Relaxed structures: amorphous Zr56Hf44 oxynitride with 20% N

A learned potential made each cell by melting and quenching, and DFT then relaxed it at 0 K.

A cell of the glass, with its volume free (Hf15N12O50Zr19), relaxed in r2SCAN+rVV10:
96
Lattice="10.6046 0 0 0 10.6046 0 0 0 10.6046" pbc="T T T"
Zr 9.95 5.742 0.108
O 5.717 2.103 0.338
Zr 1.458 0.813 0.442
N 2.508 8.001 0.5
N 3.535 0.352 0.577
N 9.51 3.64 0.636
O 6.525 4.403 0.595
Hf 8.284 10.218 0.639
N 10.468 10.049 0.731
Hf 4.517 8.934 0.756
N 1.403 4.705 0.985
N 8.229 6.25 1.042
Zr 7.681 2.848 1.313
Zr 2.913 6.041 1.503
Hf 6.236 6.174 1.538
O 10.597 6.989 1.504
Zr 0.944 8.663 1.854
Zr 4.922 1.247 1.995
O 7.929 8.781 2.047
O 1.161 1.799 2.148
O 7.137 0.798 2.18
O 4.598 7.485 2.178
Hf 0.208 3.617 2.294
O 4.467 4.997 2.395
O 5.007 9.895 2.639
Zr 8.895 6.896 2.854
O 6.168 2.937 3.002
O 2.123 9.902 3.005
O 8.888 2.986 3.223
O 2.21 7.101 3.185
O 3.684 2.168 3.414
O 7.012 6.196 3.392
O 10.201 5.311 3.542
O 10.56 8.206 3.726
Zr 6.871 9.518 3.688
O 8.707 0.113 4.047
Zr 3.681 8.494 3.98
Zr 1.965 1.07 4.097
Hf 4.693 3.976 4.084
Zr 7.4 1.773 4.281
O 0.866 3.005 4.314
O 8.162 8.135 4.619
O 5.555 8.187 4.622
O 3.103 4.885 5.048
Hf 1.008 6.825 5.016
O 3.537 10.32 5.007
Zr 9.583 3.857 5.169
Hf 9.803 9.448 5.154
N 6.386 0.289 5.261
O 5.581 5.279 5.518
O 0.696 0.183 5.595
O 5.413 2.746 5.647
O 2.899 7.451 5.624
Zr 6.899 6.928 5.718
N 8.231 5.253 5.934
O 2.634 1.877 5.97
N 8.183 2.459 6.061
Hf 1.82 3.75 6.105
N 0.376 5.218 6.109
Zr 4.593 0.845 6.236
N 10.483 7.854 6.47
O 8.54 9.727 6.716
Hf 6.799 3.938 6.862
Hf 3.95 5.999 6.865
O 0.255 2.73 7
O 5.376 7.457 7.173
Zr 7.672 0.835 7.306
Hf 1.264 1.013 7.517
Hf 9.605 5.944 7.502
O 2.895 4.305 7.685
O 7.9 7.345 7.652
O 5.903 10.395 7.855
O 3.324 0.635 7.961
O 5.501 4.982 8.053
O 9.568 0.849 8.204
O 2.69 6.723 8.236
Zr 9.739 8.96 8.24
O 6.206 2.302 8.257
O 8.398 4.259 8.38
O 1.061 9.773 8.494
Zr 6.31 8.409 8.763
O 0.233 4.698 8.979
Hf 2.403 8.364 9.106
Zr 9.668 2.783 9.212
O 10.166 7.192 9.175
O 4.22 9.086 9.227
Hf 4.773 0.788 9.449
N 1.095 2.098 9.496
O 8.135 9.263 9.467
O 3.691 2.656 9.627
Hf 2.114 4.021 9.616
Zr 5.255 3.882 9.722
O 8.329 1.53 10.446
O 3.778 5.16 10.367
O 5.815 7.433 10.491
O 6.087 10.098 10.586

A cell of the glass, with its volume free (Hf16N14O53Zr21), relaxed in r2SCAN+rVV10:
104
Lattice="10.9171 0 0 0 10.9171 0 0 0 10.9171" pbc="T T T"
O 6.819 3.245 0.14
O 9.98 6.042 0.228
N 9.9 3.198 0.318
N 7.047 6.164 0.282
Zr 9.605 10.238 0.266
Hf 5.907 9.711 0.398
O 1.212 4.855 0.81
O 4.623 5.203 1.032
Zr 0.614 7.306 0.962
O 4.933 7.995 1.002
Zr 3.022 3.807 1.147
O 2.285 1.933 1.336
O 2.65 7.167 1.261
Zr 6.215 1.795 1.432
Hf 0.268 1.803 1.527
O 3.949 10.303 1.581
O 1.362 9.175 1.694
Hf 10.062 4.618 1.828
O 9.899 8.406 1.931
Hf 5.986 6.449 1.991
N 9.769 0.335 2.11
O 6.728 10.701 2.146
N 4.575 2.448 2.417
Zr 3.246 8.607 2.561
Zr 3.26 0.846 2.844
O 7.605 2.4 2.819
O 0.186 6.249 2.838
O 0.05 3.294 2.873
O 7.399 7.692 2.874
O 2.682 4.319 3.121
O 8.666 5.277 3.215
Zr 0.153 9.847 3.174
O 1.195 0.91 3.328
O 5.008 7.893 3.425
Hf 9.262 7.31 3.602
Zr 8.6 0.809 3.819
N 5.809 5.12 3.757
Hf 6.512 9.396 3.893
O 8.667 9.467 4.077
O 2.163 9.789 4.112
O 4.721 10.541 4.118
Hf 4.364 3.633 4.246
O 2.632 7.261 4.213
Hf 7.539 3.876 4.303
Hf 1.661 5.482 4.32
O 0.023 8.292 4.547
O 3.26 1.73 4.856
O 9.133 2.429 4.867
O 10.391 0.071 4.979
O 7.013 0.225 4.996
Zr 4.99 6.666 5.077
N 5.912 2.766 5.359
Hf 1.47 0.678 5.519
O 0.302 4.716 5.519
N 3.47 5.067 5.546
O 6.309 8.358 5.607
Hf 5.115 0.783 5.745
O 8.912 7.307 5.717
Hf 2.113 8.514 5.85
Hf 9.594 9.337 6.019
N 8.186 4.313 6.256
Zr 10.191 3.313 6.357
O 2.908 10.41 6.464
O 6.137 6.018 6.701
N 3.916 7.742 6.721
N 0.663 1.817 6.965
O 1.489 6.875 6.989
N 0.469 9.385 7.005
Hf 6.393 3.563 7.218
Hf 8.243 6.123 7.187
O 5.609 10.387 7.327
O 4.249 1.587 7.539
Zr 3.281 5.799 7.46
O 8.344 9.774 7.49
Zr 5.728 8.249 7.606
O 4.675 4.162 8.127
O 7.14 1.98 8.162
O 1.954 4.504 8.299
Zr 3.644 10.525 8.386
O 10.055 3.455 8.513
O 9.837 6.46 8.528
O 7.325 7.361 8.542
Zr 0.546 7.995 8.506
Hf 3.122 2.812 8.738
Zr 7.384 0.001 8.818
O 7.392 4.59 8.835
O 2.373 0.911 9.143
Zr 0.277 1.465 9.073
O 2.313 8.98 9.129
O 4.466 6.406 9.222
N 4.913 9.188 9.495
N 9.083 0.861 9.618
Zr 8.434 2.911 9.806
Zr 0.401 4.763 9.779
O 1.501 6.667 9.898
O 1.35 2.933 9.99
Zr 5.699 4.842 10.172
Zr 8.436 7.297 10.231
Zr 3.516 7.757 10.297
O 10.447 8.521 10.301
O 4.114 3.262 10.399
O 6.026 0.664 10.549
N 7.773 9.338 10.52
O 0.393 0.404 10.841

A cell of the glass, with its volume free (Hf15N12O50Zr19), relaxed in r2SCAN+rVV10:
96
Lattice="10.5607 0 0 0 10.5607 0 0 0 10.5607" pbc="T T T"
Hf 2.497 8.081 0.119
Zr 7.437 8.464 0.152
N 3.681 1.957 0.307
O 9.309 7.52 0.253
O 3.673 9.796 0.339
O 6.256 2.282 0.52
O 6.142 10.264 0.497
O 9.614 4.161 0.736
N 1.003 9.414 0.75
Hf 7.746 0.932 0.778
Zr 2.023 0.588 0.927
N 1.236 6.64 0.976
O 0.521 1.93 1.175
N 3.928 4.758 1.306
O 6.633 4.504 1.546
Zr 5.516 6.203 1.687
O 3.733 7.499 1.807
O 6.31 8.148 1.931
Hf 10.454 8.276 1.995
Zr 5.092 2.982 2.082
N 8.527 9.416 2.284
Zr 4.725 9.63 2.281
O 8.539 1.68 2.473
Zr 10.024 3.202 2.469
Hf 2.458 5.773 2.458
O 2.903 0.123 2.746
O 5.677 0.809 2.873
O 9.212 6.752 2.867
O 0.866 4.614 3.038
O 3.349 2.872 3.155
O 1.112 7.373 3.591
Zr 7.687 7.79 3.628
O 0.279 9.693 3.705
Hf 9.146 0.115 3.788
O 6.168 3.249 3.819
N 6.172 6.273 3.775
O 0.234 1.784 3.939
O 9.098 4.047 4.092
Zr 2.471 1.576 4.237
O 4.767 8.928 4.216
O 3.2 5.818 4.27
Zr 10.41 5.91 4.392
Zr 6.243 1.41 4.789
O 8.242 9.177 5.02
Zr 7.064 4.625 5.122
Hf 4.661 6.77 5.109
O 8.42 1.441 5.35
O 8.523 6.323 5.306
Hf 1.146 8.832 5.311
O 4.308 1.34 5.361
O 2.397 10.47 5.573
Zr 10.048 2.826 5.668
O 1.7 2.492 5.944
O 0.331 4.682 5.98
O 0.367 7.179 6.141
O 2.916 8.042 6.063
Hf 4.328 9.801 6.157
O 6.433 2.805 6.282
N 5.505 5.298 6.312
O 6.254 10.472 6.272
O 8.48 3.982 6.73
O 5.351 8.057 6.697
O 0.555 9.887 7.044
Zr 7.432 8.88 7.169
Zr 4.783 3.536 7.312
Hf 9.171 6.006 7.307
Hf 1.88 0.963 7.467
N 3.162 5.262 7.491
Hf 1.574 4.004 7.555
O 7.299 6.737 7.555
Hf 2.136 6.993 7.649
Hf 7.855 1.826 7.661
N 10.476 2.371 7.699
O 8.537 10.537 7.772
O 9.23 8.042 8.003
O 3.649 10.437 8.029
N 3.076 2.609 8.177
O 0.494 5.78 8.3
Zr 5.466 6.512 8.343
O 5.987 1.631 8.441
O 6.449 8.808 8.957
Zr 10.243 9.495 8.954
N 5.372 4.383 9.114
O 3.658 7.359 9.096
O 1.223 8.131 9.052
O 8.678 5.179 9.162
O 1.051 0.705 9.389
Hf 4.787 0.651 9.677
N 8.369 2.288 9.698
Zr 10.412 2.477 9.762
O 1.341 4.004 9.776
Hf 3.404 3.786 10.054
Zr 7.203 4.115 10.208
Zr 10.379 5.812 10.307
O 8.75 10.096 10.262
O 6.435 6.542 10.385

A cell of the glass, with its volume free (Hf15N12O50Zr19), relaxed in r2SCAN+rVV10:
96
Lattice="10.6685 0 0 0 10.6685 0 0 0 10.6685" pbc="T T T"
Hf 0.506 1.461 0.152
O 0.299 5.446 0.295
N 8.333 8.624 0.301
O 8.407 5.358 0.602
O 0.695 8.414 0.64
N 9.376 0.398 0.654
Zr 4.481 7.05 0.774
N 9.996 2.999 0.992
O 4.319 9.274 1.142
O 2.539 6.879 1.325
O 2.465 2.304 1.379
O 4.549 5.112 1.562
Hf 9.955 9.317 1.654
Zr 6.754 9.454 1.655
Zr 2.872 0.161 1.811
Hf 4.419 3.155 1.837
Zr 6.753 5.187 1.755
Zr 9.875 4.84 2.031
N 6.189 7.287 2.033
N 0.731 0.595 2.285
Zr 9.2 1.644 2.523
O 7.36 0.604 2.569
O 4.396 1.182 2.706
N 6.306 3.332 2.725
O 0.03 6.497 2.773
O 8.365 8.76 2.874
Hf 1.794 7.544 3.056
Zr 1.567 2.604 3.272
N 8.196 5.439 3.445
O 2.496 9.519 3.386
O 3.115 3.924 3.471
N 10.435 3.461 3.565
O 0.111 8.715 3.642
O 5.603 9.491 3.643
O 3.831 7.396 3.913
Hf 9.196 7.271 4.048
Zr 6.027 0.983 4.051
Hf 5.889 7.426 4.07
O 9.683 0.587 4.279
Hf 0.807 10.427 4.581
Hf 6.785 4.022 4.661
O 1.71 6.518 4.738
O 1.95 1.385 4.75
O 8.263 2.569 4.775
O 5.376 5.528 4.826
Hf 3.839 9.266 5.039
Zr 3.293 5.214 5.077
O 7.534 7.649 5.227
O 5.581 2.558 5.318
Zr 9.8 4.229 5.403
O 7.297 0.09 5.525
O 4.54 0.359 5.557
N 9.793 6.468 5.899
O 1.131 4.543 5.993
O 2.039 9.231 5.971
Zr 9.024 1.155 6.219
O 7.884 4.64 6.28
N 5.202 8.4 6.295
O 3.349 3.6 6.353
O 10.612 10.506 6.519
O 10.166 2.769 6.786
Zr 0.977 6.602 6.797
Zr 4.293 1.925 6.855
O 3.107 6.329 6.867
Zr 7.918 6.554 6.972
Hf 6.607 9.829 7.115
O 2.378 1.291 7.568
Hf 1.572 3.367 7.669
Zr 4.432 7.384 7.907
Hf 1.547 10.077 7.858
O 5.665 2.962 8.037
O 5.921 5.984 7.962
N 7.99 0.621 8.101
O 5.269 0.389 8.219
N 7.786 8.445 8.165
O 0.782 5.295 8.413
O 0.913 7.995 8.37
O 3.313 9.133 8.488
O 8.759 5.972 8.778
O 3.099 3.714 8.933
Zr 4.868 4.444 9.227
O 0.22 10.661 9.239
O 0.442 2.784 9.272
Hf 6.704 1.791 9.368
Zr 8.95 9.995 9.406
O 8.045 3.167 9.546
O 3.455 6.371 9.635
Zr 9.696 4.257 9.707
O 5.47 8.197 9.756
Hf 7.474 7.141 9.873
Hf 4.458 10.054 9.876
Zr 1.406 6.817 10.117
O 2.719 0.275 10.465
O 6.02 5.777 10.481
O 6.297 0.132 10.638
O 5.293 2.935 10.635

A cell of the glass, with its volume free (Hf16N14O51Zr20), relaxed in r2SCAN+rVV10:
101
Lattice="10.8093 0 0 0 10.8093 0 0 0 10.8093" pbc="T T T"
Zr 1.534 7.281 0.13
O 0.135 5.775 0.24
O 4.546 4.255 0.372
Hf 8.697 1.86 0.824
N 6.947 2.961 0.821
Hf 6.466 4.932 1.014
N 0.094 8.5 1.022
N 1.308 3.262 1.254
O 10.288 0.482 1.352
O 7.648 9.084 1.382
N 8.495 5.705 1.509
O 4.612 9.674 1.542
O 5.898 6.789 1.648
O 2.755 6.861 1.641
O 2.163 0.008 1.715
O 4.67 1.777 1.847
Zr 3.306 3.42 1.84
Hf 10.351 4.724 1.807
O 7.61 0.923 2.262
O 9.746 2.863 2.276
Hf 4.335 7.798 2.417
Hf 7.704 7.35 2.539
Hf 0.66 1.686 2.716
O 5.42 4.304 2.821
Zr 0.894 9.307 2.797
Hf 3.914 0.141 3.047
Zr 6.381 2.353 3.17
O 2.723 1.841 3.358
O 9.229 8.576 3.425
O 2.725 4.534 3.475
O 0.071 5.612 3.46
O 6.234 8.494 3.549
O 3.007 9.05 3.488
Zr 7.729 10.171 3.551
O 0.554 0.054 3.954
O 5.873 0.356 4.024
O 7.727 3.343 4.227
O 0.982 7.968 4.334
N 4.373 6.853 4.393
Hf 4.442 4.777 4.525
N 7.867 6.453 4.506
O 8.876 0.488 4.609
N 0.719 2.647 4.719
O 4.993 2.727 4.835
Zr 9.91 7.087 4.756
Zr 1.092 4.638 4.998
O 3.663 0.065 5.083
Hf 2.803 7.907 5.336
Hf 6.17 7.546 5.384
Zr 2.791 1.862 5.501
Hf 8.15 4.63 5.625
O 7.167 9.397 5.678
Zr 10.301 1.199 5.763
O 5.906 4.995 5.998
N 10.125 5.294 6.044
O 3.104 3.863 6.062
Hf 5.486 10.722 6.149
N 1.973 6.151 6.291
O 6.902 1.405 6.436
O 4.628 8.781 6.422
O 10.015 8.103 6.49
O 1.434 0.884 6.65
N 9.33 2.572 6.92
Hf 5.69 2.934 6.931
O 4.346 1.469 7.053
O 1.99 8.633 7.079
O 7.16 7.231 7.198
O 7.595 4.364 7.586
Hf 0.501 7.006 7.633
Zr 8.398 8.969 7.556
N 9.767 10.648 7.588
O 4.412 6.496 7.731
Zr 2.923 4.947 7.883
Zr 1.15 10.27 8.007
Zr 8.186 1.227 8.126
O 6.9 10.279 8.145
Zr 10.019 4.036 8.189
Zr 6.253 5.787 8.233
O 4.772 4.055 8.445
N 1.285 3.789 8.559
Zr 3.76 8.275 8.569
N 9.815 6.045 8.667
O 3.178 10.308 8.673
O 6.568 2.312 8.815
O 2.178 6.613 8.996
O 0.425 8.604 9.166
O 5.52 8.278 9.525
N 8.539 8.614 9.653
O 0.91 0.407 9.858
O 9.833 2.809 9.977
O 7.096 5.783 10.049
Hf 1.181 2.481 10.139
O 8.368 0.406 10.225
Zr 5.305 2.419 10.338
Zr 9.037 6.705 10.342
O 5.317 0.363 10.352
O 3.161 1.976 10.424
Zr 6.749 9.615 10.385
O 3.005 8.64 10.48
Hf 10.113 9.875 10.539
Zr 3.354 10.642 10.739

A cell of the glass, with its volume free (Hf15N12O50Zr19), relaxed in r2SCAN+rVV10:
96
Lattice="10.5162 0 0 0 10.5162 0 0 0 10.5162" pbc="T T T"
O 8.587 2.864 0.165
O 3.956 4.021 0.303
Zr 2.178 2.758 0.433
O 5.584 1.272 0.617
Hf 7.707 1.08 0.679
O 9.423 5.38 0.722
O 1.315 4.665 0.844
O 6.169 7.126 0.783
Hf 2.314 8.03 0.832
O 3.528 6.424 0.957
O 2.981 0.952 1.257
Zr 7.64 4.426 1.315
O 4.027 9.059 1.292
O 7.278 9.41 1.322
O 0.738 9.591 1.45
Zr 9.254 9.084 1.994
O 9.063 0.714 2.101
O 7.114 2.518 2.155
Zr 4.11 5.061 2.356
Zr 0.207 5.347 2.417
O 1.333 7.213 2.396
Zr 5.57 8.282 2.435
O 1.389 2.551 2.626
O 9.283 7.102 2.581
Zr 5.278 1.506 2.744
O 4.071 3.094 2.673
Zr 1.612 0.544 2.807
O 6.16 5.14 2.755
O 9.169 4.041 2.889
O 2.313 5.067 3.447
O 4.23 6.996 3.526
N 5.396 10.067 3.512
Zr 8.839 2.253 3.758
O 3.256 1.105 3.859
O 8.673 9.302 3.931
O 2.328 9.224 4.127
Hf 2.279 7.22 4.197
O 6.881 7.532 4.171
O 0.041 0.844 4.265
Zr 2.795 3.106 4.44
N 6.771 1.783 4.537
O 0.104 5.947 4.55
Hf 8.964 7.353 4.538
Zr 6.991 10.221 4.835
Zr 5.957 5.769 4.872
N 4.434 4.362 4.977
O 9.491 3.198 5.384
Hf 3.762 10.407 5.492
O 10.166 8.438 5.759
O 2.33 6.85 6.147
Hf 10.5 10.471 6.08
N 3.898 1.938 6.151
Hf 5.775 2.801 6.167
O 6.907 4.528 6.16
Hf 10.386 4.716 6.226
O 8.511 0.276 6.307
O 1.936 0.408 6.289
N 1.801 3.851 6.251
O 8.618 6.308 6.271
O 4.982 6.721 6.348
N 5.735 10.071 6.402
Hf 3.457 5.188 6.737
O 3.413 9.024 7.027
Zr 2.242 2.086 7.507
Hf 9.392 7.653 7.614
Zr 5.279 8.406 7.629
O 0.208 1.342 7.655
O 0.396 6.255 7.704
O 7.667 8.632 7.837
Zr 7.24 0.296 7.976
N 6.679 2.275 8.029
N 4.84 4.322 8.002
O 0.312 9.111 8.025
O 9.305 4.171 8.126
Zr 2.119 7.778 8.101
Zr 7.284 4.994 8.228
O 2.776 5.816 8.589
O 6.171 6.767 8.683
Hf 9.763 2.383 9.111
O 1.09 3.487 9.134
O 8.625 6.487 9.103
N 3.421 1.737 9.247
O 3.892 7.867 9.251
N 5.896 9.718 9.329
N 8.755 0.518 9.446
Hf 5.209 2.905 9.413
Zr 0.216 5.397 9.654
Zr 4.573 5.878 9.747
O 2.2 9.575 9.778
Hf 0.163 10.046 9.872
O 1.073 7.251 9.981
Hf 7.285 8.165 9.997
N 6.5 4.499 10.121
Hf 4.052 10.463 10.221
O 0.582 1.433 10.452
O 9.287 8.642 10.467
